Relaxed structures: Sr3Fe3Si2SbO14

In Sr3Fe3Si2SbO14, one Fe atom in 6 was replaced by Mn, Ni or Zn. All runs used one cell of 46 atoms, in which the atoms and the lattice relaxed.

Sr3Fe3Si2SbO14 (P321), spin-polarized, not the ground state, relaxed in r2SCAN:
{"group": "P321", "cell": {"a": 8.327, "c": 5.159}, "sites": [["Fe", "3f", 0, 0.7509, 0.5], ["O", "2d", "1/3", "2/3", 0.7739], ["O", "6g", 0.091, 0.2209, 0.7737], ["O", "6g", 0.1683, 0.6937, 0.332], ["Sb", "1a", 0, 0, 0], ["Si", "2d", "1/3", "2/3", 0.4638], ["Sr", "3e", 0, 0.4326, 0]]}

Sr3Fe3Si2SbO14 (P321), spin-polarized, not the ground state, relaxed in PBEsol:
{"group": "P321", "cell": {"a": 8.301, "c": 5.147}, "sites": [["Fe", "3f", 0, 0.2489, 0.5], ["O", "2d", "1/3", "2/3", 0.2238], ["O", "6g", 0.0911, 0.868, 0.2271], ["O", "6g", 0.1668, 0.474, 0.6709], ["Sb", "1a", 0, 0, 0], ["Si", "2d", "1/3", "2/3", 0.536], ["Sr", "3e", 0, 0.5669, 0]]}

Sr3Fe3Si2SbO14 (P321), spin-polarized, not the ground state, relaxed in r2SCAN+rVV10:
{"group": "P321", "cell": {"a": 8.284, "c": 5.149}, "sites": [["Fe", "3f", 0, 0.7523, 0.5], ["O", "2d", "1/3", "2/3", 0.7739], ["O", "6g", 0.0894, 0.2214, 0.7733], ["O", "6g", 0.1686, 0.6952, 0.3304], ["Sb", "1a", 0, 0, 0], ["Si", "2d", "1/3", "2/3", 0.4631], ["Sr", "3e", 0, 0.4341, 0]]}

Sr3Fe3Si2SbO14 (P321), spin-polarized, not the ground state, relaxed in HSE06:
{"group": "P321", "cell": {"a": 8.346, "c": 5.151}, "sites": [["Fe", "3f", 0, 0.7498, 0.5], ["O", "2d", "1/3", "2/3", 0.7737], ["O", "6g", 0.091, 0.2194, 0.7734], ["O", "6g", 0.167, 0.6912, 0.3333], ["Sb", "1a", 0, 0, 0], ["Si", "2d", "1/3", "2/3", 0.4636], ["Sr", "3e", 0, 0.4301, 0]]}

Mn substituting for Fe in Sr3Fe3Si2SbO14 (P321), 1 in 6, spin-polarized, not the ground state, relaxed in r2SCAN:
{"group": "C2", "cell": {"a": 14.581, "b": 8.185, "c": 10.325, "beta": 90.72}, "sites": [["Fe", "2b", 0, 0.2448, 0.5], ["Fe", "4c", 0.127, 0.8799, 0.493], ["Fe", "4c", 0.1279, 0.874, 0.997], ["Mn", "2a", 0, 0.2143, 0], ["O", "4c", 0.0507, 0.8213, 0.3543], ["O", "4c", 0.052, 0.824, 0.8581], ["O", "4c", 0.0657, 0.1765, 0.8498], ["O", "4c", 0.0676, 0.1531, 0.3641], ["O", "4c", 0.0834, 0.3914, 0.5824], ["O", "4c", 0.0861, 0.3822, 0.0786], ["O", "4c", 0.0945, 0.0351, 0.1166], ["O", "4c", 0.1071, 0.0238, 0.6298], ["O", "4c", 0.1507, 0.6781, 0.0857], ["O", "4c", 0.154, 0.6837, 0.5817], ["O", "4c", 0.1684, 0.4964, 0.3635], ["O", "4c", 0.1736, 0.502, 0.8638], ["O", "4c", 0.2368, 0.9346, 0.9119], ["O", "4c", 0.239, 0.9334, 0.4117], ["Sb", "4c", 0.0027, 0.0018, 0.7487], ["Si", "4c", 0.1659, 0.5009, 0.5184], ["Si", "4c", 0.1664, 0.4962, 0.0185], ["Sr", "4c", 0.0003, 0.5549, 0.7572], ["Sr", "4c", 0.2146, 0.2147, 0.2484], ["Sr", "4c", 0.2176, 0.2125, 0.7486]]}

Mn substituting for Fe in Sr3Fe3Si2SbO14 (P321), 1 in 6, spin-polarized, not the ground state, relaxed in PBEsol:
{"group": "C2", "cell": {"a": 14.493, "b": 8.063, "c": 10.363, "beta": 90.54}, "sites": [["Fe", "2b", 0, 0.236, 0.5], ["Fe", "4c", 0.1254, 0.8873, 0.4882], ["Fe", "4c", 0.1294, 0.8726, 0.9932], ["Mn", "2a", 0, 0.2124, 0], ["O", "4c", 0.0562, 0.8208, 0.3448], ["O", "4c", 0.0584, 0.8175, 0.8528], ["O", "4c", 0.0692, 0.1575, 0.3574], ["O", "4c", 0.07, 0.1824, 0.8537], ["O", "4c", 0.0775, 0.3778, 0.0715], ["O", "4c", 0.0819, 0.3901, 0.5829], ["O", "4c", 0.0822, 0.0471, 0.0949], ["O", "4c", 0.1077, 0.0306, 0.6276], ["O", "4c", 0.1466, 0.6744, 0.0866], ["O", "4c", 0.151, 0.6884, 0.5803], ["O", "4c", 0.1691, 0.4947, 0.3629], ["O", "4c", 0.175, 0.499, 0.8614], ["O", "4c", 0.2398, 0.9376, 0.4085], ["O", "4c", 0.2423, 0.9238, 0.911], ["Sb", "4c", 0.0053, 0.0037, 0.7507], ["Si", "4c", 0.1634, 0.492, 0.0153], ["Si", "4c", 0.1644, 0.5017, 0.5182], ["Sr", "4c", 0.0002, 0.5521, 0.7527], ["Sr", "4c", 0.2197, 0.2129, 0.2562], ["Sr", "4c", 0.2216, 0.2117, 0.7466]]}

Mn substituting for Fe in Sr3Fe3Si2SbO14 (P321), 1 in 6, spin-polarized, not the ground state, relaxed in r2SCAN+rVV10:
{"group": "C2", "cell": {"a": 14.509, "b": 8.147, "c": 10.299, "beta": 90.77}, "sites": [["Fe", "2b", 0, 0.2431, 0.5], ["Fe", "4c", 0.1264, 0.8806, 0.493], ["Fe", "4c", 0.1277, 0.8742, 0.9972], ["Mn", "2a", 0, 0.2139, 0], ["O", "4c", 0.05, 0.8198, 0.3546], ["O", "4c", 0.0513, 0.8228, 0.8587], ["O", "4c", 0.0661, 0.1772, 0.8498], ["O", "4c", 0.0687, 0.1521, 0.3644], ["O", "4c", 0.0834, 0.3901, 0.5831], ["O", "4c", 0.0862, 0.3813, 0.0792], ["O", "4c", 0.0949, 0.0362, 0.1167], ["O", "4c", 0.1071, 0.0255, 0.6297], ["O", "4c", 0.1502, 0.6784, 0.0868], ["O", "4c", 0.1532, 0.6841, 0.5827], ["O", "4c", 0.1681, 0.4967, 0.3634], ["O", "4c", 0.1739, 0.5021, 0.8639], ["O", "4c", 0.2362, 0.9355, 0.9108], ["O", "4c", 0.2386, 0.9342, 0.4111], ["Sb", "4c", 0.0026, 0.0016, 0.7488], ["Si", "4c", 0.1657, 0.501, 0.5187], ["Si", "4c", 0.1665, 0.4962, 0.0189], ["Sr", "4c", 0.0002, 0.5535, 0.7571], ["Sr", "4c", 0.2152, 0.2149, 0.2484], ["Sr", "4c", 0.218, 0.2133, 0.7484]]}

Mn substituting for Fe in Sr3Fe3Si2SbO14 (P321), 1 in 6, spin-polarized, not the ground state, relaxed in HSE06:
{"group": "C2", "cell": {"a": 14.608, "b": 8.196, "c": 10.315, "beta": 90.67}, "sites": [["Fe", "2b", 0, 0.2457, 0.5], ["Fe", "4c", 0.1275, 0.8794, 0.4929], ["Fe", "4c", 0.1282, 0.8737, 0.9966], ["Mn", "2a", 0, 0.2145, 0], ["O", "4c", 0.0508, 0.8231, 0.3543], ["O", "4c", 0.052, 0.8255, 0.8578], ["O", "4c", 0.0655, 0.1744, 0.8505], ["O", "4c", 0.0669, 0.153, 0.3638], ["O", "4c", 0.0828, 0.3932, 0.5817], ["O", "4c", 0.0854, 0.3835, 0.0782], ["O", "4c", 0.0939, 0.0341, 0.1163], ["O", "4c", 0.106, 0.0235, 0.629], ["O", "4c", 0.1517, 0.6783, 0.085], ["O", "4c", 0.1553, 0.6838, 0.581], ["O", "4c", 0.1689, 0.4962, 0.3638], ["O", "4c", 0.1736, 0.5019, 0.864], ["O", "4c", 0.2374, 0.9326, 0.9127], ["O", "4c", 0.2395, 0.9317, 0.4119], ["Sb", "4c", 0.0026, 0.0019, 0.7486], ["Si", "4c", 0.166, 0.5009, 0.5186], ["Si", "4c", 0.1662, 0.4961, 0.0186], ["Sr", "4c", 0.0001, 0.5575, 0.2429], ["Sr", "4c", 0.2137, 0.2141, 0.2484], ["Sr", "4c", 0.2165, 0.2115, 0.7488]]}

Ni substituting for Fe in Sr3Fe3Si2SbO14 (P321), 1 in 6, spin-polarized, not the ground state, relaxed in r2SCAN:
{"group": "C2", "cell": {"a": 14.389, "b": 8.324, "c": 10.303, "beta": 90.13}, "sites": [["Fe", "2b", 0, 0.7488, 0.5], ["Fe", "4c", 0.1235, 0.1233, 0.4981], ["Fe", "4c", 0.1241, 0.1258, 0.9992], ["Ni", "2a", 0, 0.7497, 0], ["O", "4c", 0.044, 0.1742, 0.635], ["O", "4c", 0.0446, 0.1746, 0.1362], ["O", "4c", 0.0639, 0.8443, 0.1329], ["O", "4c", 0.0649, 0.8428, 0.6367], ["O", "4c", 0.0833, 0.6128, 0.9154], ["O", "4c", 0.0845, 0.6088, 0.4157], ["O", "4c", 0.1113, 0.9788, 0.3601], ["O", "4c", 0.1133, 0.9844, 0.8601], ["O", "4c", 0.1518, 0.3242, 0.916], ["O", "4c", 0.1533, 0.3206, 0.4156], ["O", "4c", 0.1652, 0.5013, 0.1379], ["O", "4c", 0.1667, 0.4985, 0.6373], ["O", "4c", 0.2365, 0.0681, 0.5831], ["O", "4c", 0.2378, 0.0709, 0.0822], ["Sb", "4c", 0.0009, 0.9992, 0.7505], ["Si", "4c", 0.1655, 0.5025, 0.9827], ["Si", "4c", 0.1671, 0.4989, 0.4821], ["Sr", "4c", 0.0002, 0.4324, 0.7506], ["Sr", "4c", 0.2164, 0.7827, 0.7501], ["Sr", "4c", 0.217, 0.7815, 0.2488]]}

Ni substituting for Fe in Sr3Fe3Si2SbO14 (P321), 1 in 6, spin-polarized, not the ground state, relaxed in PBEsol:
{"group": "C2", "cell": {"a": 14.343, "b": 8.297, "c": 10.282, "beta": 90.11}, "sites": [["Fe", "2a", 0, 0.7495, 0], ["Fe", "4c", 0.1235, 0.1229, 0.9982], ["Fe", "4c", 0.1242, 0.1257, 0.4992], ["Ni", "2b", 0, 0.7507, 0.5], ["O", "4c", 0.0443, 0.1764, 0.1346], ["O", "4c", 0.0449, 0.1766, 0.6359], ["O", "4c", 0.0651, 0.8435, 0.6325], ["O", "4c", 0.0662, 0.8415, 0.1364], ["O", "4c", 0.0825, 0.6126, 0.4135], ["O", "4c", 0.0837, 0.6086, 0.9143], ["O", "4c", 0.1121, 0.9775, 0.8608], ["O", "4c", 0.1145, 0.9837, 0.3605], ["O", "4c", 0.1523, 0.3233, 0.4145], ["O", "4c", 0.1537, 0.3194, 0.9141], ["O", "4c", 0.165, 0.5015, 0.639], ["O", "4c", 0.1667, 0.4983, 0.1384], ["O", "4c", 0.2363, 0.0692, 0.0846], ["O", "4c", 0.2376, 0.0722, 0.5836], ["Sb", "4c", 0.001, 0.9993, 0.2504], ["Si", "4c", 0.1653, 0.5025, 0.4828], ["Si", "4c", 0.167, 0.4988, 0.9821], ["Sr", "4c", 0.0002, 0.4326, 0.2503], ["Sr", "4c", 0.2167, 0.7824, 0.2501], ["Sr", "4c", 0.2173, 0.7813, 0.749]]}

Ni substituting for Fe in Sr3Fe3Si2SbO14 (P321), 1 in 6, spin-polarized, not the ground state, relaxed in r2SCAN+rVV10:
{"group": "C2", "cell": {"a": 14.314, "b": 8.284, "c": 10.282, "beta": 90.15}, "sites": [["Fe", "2b", 0, 0.75, 0.5], ["Fe", "4c", 0.1228, 0.1227, 0.4979], ["Fe", "4c", 0.1234, 0.1253, 0.9992], ["Ni", "2a", 0, 0.7508, 0], ["O", "4c", 0.0432, 0.1753, 0.6345], ["O", "4c", 0.0437, 0.1758, 0.1359], ["O", "4c", 0.0647, 0.8449, 0.1325], ["O", "4c", 0.066, 0.8432, 0.6365], ["O", "4c", 0.0835, 0.6142, 0.9145], ["O", "4c", 0.0847, 0.6101, 0.4148], ["O", "4c", 0.1115, 0.9772, 0.3601], ["O", "4c", 0.1139, 0.983, 0.8601], ["O", "4c", 0.1511, 0.3239, 0.9151], ["O", "4c", 0.1526, 0.3203, 0.4147], ["O", "4c", 0.1651, 0.5012, 0.1379], ["O", "4c", 0.1666, 0.4985, 0.6373], ["O", "4c", 0.2359, 0.0673, 0.5838], ["O", "4c", 0.2372, 0.07, 0.083], ["Sb", "4c", 0.001, 0.9992, 0.7505], ["Si", "4c", 0.1655, 0.5025, 0.9824], ["Si", "4c", 0.1671, 0.499, 0.4817], ["Sr", "4c", 0.0003, 0.4336, 0.7503], ["Sr", "4c", 0.2172, 0.782, 0.75], ["Sr", "4c", 0.2177, 0.7806, 0.2487]]}

Ni substituting for Fe in Sr3Fe3Si2SbO14 (P321), 1 in 6, spin-polarized, not the ground state, relaxed in HSE06:
{"group": "C2", "cell": {"a": 14.412, "b": 8.345, "c": 10.286, "beta": 90.14}, "sites": [["Fe", "2a", 0, 0.7479, 0], ["Fe", "4c", 0.1238, 0.1238, 0.9979], ["Fe", "4c", 0.1245, 0.1268, 0.499], ["Ni", "2b", 0, 0.7479, 0.5], ["O", "4c", 0.0437, 0.1725, 0.1344], ["O", "4c", 0.0445, 0.1732, 0.6358], ["O", "4c", 0.0627, 0.845, 0.6323], ["O", "4c", 0.0641, 0.8435, 0.1367], ["O", "4c", 0.0827, 0.6111, 0.416], ["O", "4c", 0.0839, 0.607, 0.9164], ["O", "4c", 0.1105, 0.9793, 0.8601], ["O", "4c", 0.1129, 0.9859, 0.3597], ["O", "4c", 0.1531, 0.3245, 0.4165], ["O", "4c", 0.1544, 0.3205, 0.9161], ["O", "4c", 0.1651, 0.5015, 0.6379], ["O", "4c", 0.1665, 0.4981, 0.1373], ["O", "4c", 0.237, 0.0698, 0.0822], ["O", "4c", 0.2383, 0.0732, 0.5814], ["Sb", "4c", 0.0009, 0.9992, 0.2507], ["Si", "4c", 0.1656, 0.5026, 0.4827], ["Si", "4c", 0.1671, 0.4987, 0.982], ["Sr", "4c", 0.0003, 0.4297, 0.2503], ["Sr", "4c", 0.2153, 0.784, 0.2501], ["Sr", "4c", 0.2156, 0.7823, 0.7488]]}

Zn substituting for Fe in Sr3Fe3Si2SbO14 (P321), 1 in 6, spin-polarized, not the ground state, relaxed in r2SCAN:
{"group": "C2", "cell": {"a": 14.524, "b": 8.177, "c": 10.312, "beta": 90.93}, "sites": [["Fe", "2b", 0, 0.2383, 0.5], ["Fe", "4c", 0.1226, 0.9016, 0.9851], ["Fe", "4c", 0.1269, 0.8754, 0.5009], ["O", "4c", 0.0466, 0.8212, 0.3659], ["O", "4c", 0.0533, 0.8087, 0.8511], ["O", "4c", 0.0614, 0.17, 0.3499], ["O", "4c", 0.0724, 0.1149, 0.8851], ["O", "4c", 0.0853, 0.3978, 0.09], ["O", "4c", 0.0861, 0.3874, 0.5766], ["O", "4c", 0.1044, 0.0304, 0.6294], ["O", "4c", 0.1116, 0.0082, 0.1413], ["O", "4c", 0.1522, 0.6979, 0.065], ["O", "4c", 0.1551, 0.6794, 0.5874], ["O", "4c", 0.1628, 0.4872, 0.8604], ["O", "4c", 0.1723, 0.5037, 0.3632], ["O", "4c", 0.2356, 0.9308, 0.4124], ["O", "4c", 0.2399, 0.9488, 0.9137], ["Sb", "4c", 0, 0.9939, 0.7501], ["Si", "4c", 0.1622, 0.5066, 0.015], ["Si", "4c", 0.1693, 0.4998, 0.5182], ["Sr", "4c", 0.0003, 0.5539, 0.7438], ["Sr", "4c", 0.215, 0.2209, 0.2435], ["Sr", "4c", 0.2186, 0.2162, 0.7578], ["Zn", "2a", 0, 0.2525, 0]]}

Zn substituting for Fe in Sr3Fe3Si2SbO14 (P321), 1 in 6, spin-polarized, not the ground state, relaxed in PBEsol:
{"group": "C2", "cell": {"a": 14.492, "b": 8.144, "c": 10.289, "beta": 90.99}, "sites": [["Fe", "2b", 0, 0.2376, 0.5], ["Fe", "4c", 0.1228, 0.9027, 0.9849], ["Fe", "4c", 0.1269, 0.8758, 0.5007], ["O", "4c", 0.047, 0.8186, 0.366], ["O", "4c", 0.0542, 0.8066, 0.8514], ["O", "4c", 0.0619, 0.1716, 0.3503], ["O", "4c", 0.0737, 0.1147, 0.8862], ["O", "4c", 0.0844, 0.3984, 0.0918], ["O", "4c", 0.0856, 0.3872, 0.5775], ["O", "4c", 0.1051, 0.0317, 0.6287], ["O", "4c", 0.1126, 0.0094, 0.1408], ["O", "4c", 0.1528, 0.6998, 0.0651], ["O", "4c", 0.1557, 0.6806, 0.5886], ["O", "4c", 0.1623, 0.4859, 0.8594], ["O", "4c", 0.1726, 0.5032, 0.3621], ["O", "4c", 0.2352, 0.9296, 0.4106], ["O", "4c", 0.2401, 0.9484, 0.9118], ["Sb", "4c", 0.0001, 0.9936, 0.7503], ["Si", "4c", 0.1618, 0.5066, 0.0149], ["Si", "4c", 0.1696, 0.4996, 0.5181], ["Sr", "4c", 0.0011, 0.5535, 0.7434], ["Sr", "4c", 0.2148, 0.2221, 0.244], ["Sr", "4c", 0.2188, 0.2155, 0.7583], ["Zn", "2a", 0, 0.2524, 0]]}

Zn substituting for Fe in Sr3Fe3Si2SbO14 (P321), 1 in 6, spin-polarized, not the ground state, relaxed in r2SCAN+rVV10:
{"group": "C2", "cell": {"a": 14.455, "b": 8.14, "c": 10.286, "beta": 90.91}, "sites": [["Fe", "2b", 0, 0.2364, 0.5], ["Fe", "4c", 0.1222, 0.9017, 0.9851], ["Fe", "4c", 0.1265, 0.8761, 0.501], ["O", "4c", 0.046, 0.8203, 0.3663], ["O", "4c", 0.0531, 0.8078, 0.851], ["O", "4c", 0.0624, 0.1706, 0.3497], ["O", "4c", 0.0728, 0.1149, 0.8851], ["O", "4c", 0.0855, 0.3962, 0.0909], ["O", "4c", 0.0862, 0.3863, 0.5769], ["O", "4c", 0.1039, 0.0329, 0.6287], ["O", "4c", 0.1124, 0.0086, 0.1416], ["O", "4c", 0.1514, 0.6978, 0.0662], ["O", "4c", 0.1544, 0.6799, 0.5882], ["O", "4c", 0.1626, 0.4875, 0.8603], ["O", "4c", 0.1728, 0.5042, 0.3631], ["O", "4c", 0.235, 0.9319, 0.4114], ["O", "4c", 0.2396, 0.9488, 0.9133], ["Sb", "4c", 0.0003, 0.9941, 0.2498], ["Si", "4c", 0.162, 0.5062, 0.0153], ["Si", "4c", 0.1694, 0.5, 0.5184], ["Sr", "4c", 0.0001, 0.5528, 0.2568], ["Sr", "4c", 0.2161, 0.2206, 0.2432], ["Sr", "4c", 0.2189, 0.2167, 0.7578], ["Zn", "2a", 0, 0.2522, 0]]}

Zn substituting for Fe in Sr3Fe3Si2SbO14 (P321), 1 in 6, spin-polarized, not the ground state, relaxed in HSE06:
{"group": "C2", "cell": {"a": 14.544, "b": 8.206, "c": 10.309, "beta": 90.9}, "sites": [["Fe", "2b", 0, 0.2422, 0.5], ["Fe", "4c", 0.1226, 0.9017, 0.9854], ["Fe", "4c", 0.1272, 0.8744, 0.5012], ["O", "4c", 0.0462, 0.822, 0.3663], ["O", "4c", 0.0516, 0.8106, 0.853], ["O", "4c", 0.0607, 0.1665, 0.3519], ["O", "4c", 0.0717, 0.1134, 0.8849], ["O", "4c", 0.0852, 0.3996, 0.0903], ["O", "4c", 0.0854, 0.3897, 0.5774], ["O", "4c", 0.1053, 0.0267, 0.6316], ["O", "4c", 0.1106, 0.0089, 0.1415], ["O", "4c", 0.1533, 0.698, 0.0646], ["O", "4c", 0.1568, 0.6794, 0.5872], ["O", "4c", 0.1625, 0.4866, 0.8612], ["O", "4c", 0.1713, 0.5035, 0.3638], ["O", "4c", 0.2361, 0.9281, 0.4137], ["O", "4c", 0.2398, 0.9482, 0.914], ["Sb", "4c", 0, 0.9933, 0.7494], ["Si", "4c", 0.1626, 0.507, 0.0155], ["Si", "4c", 0.1693, 0.4998, 0.5187], ["Sr", "4c", 0.0011, 0.5569, 0.7452], ["Sr", "4c", 0.2128, 0.2224, 0.2442], ["Sr", "4c", 0.2182, 0.2154, 0.7581], ["Zn", "2a", 0, 0.2535, 0]]}
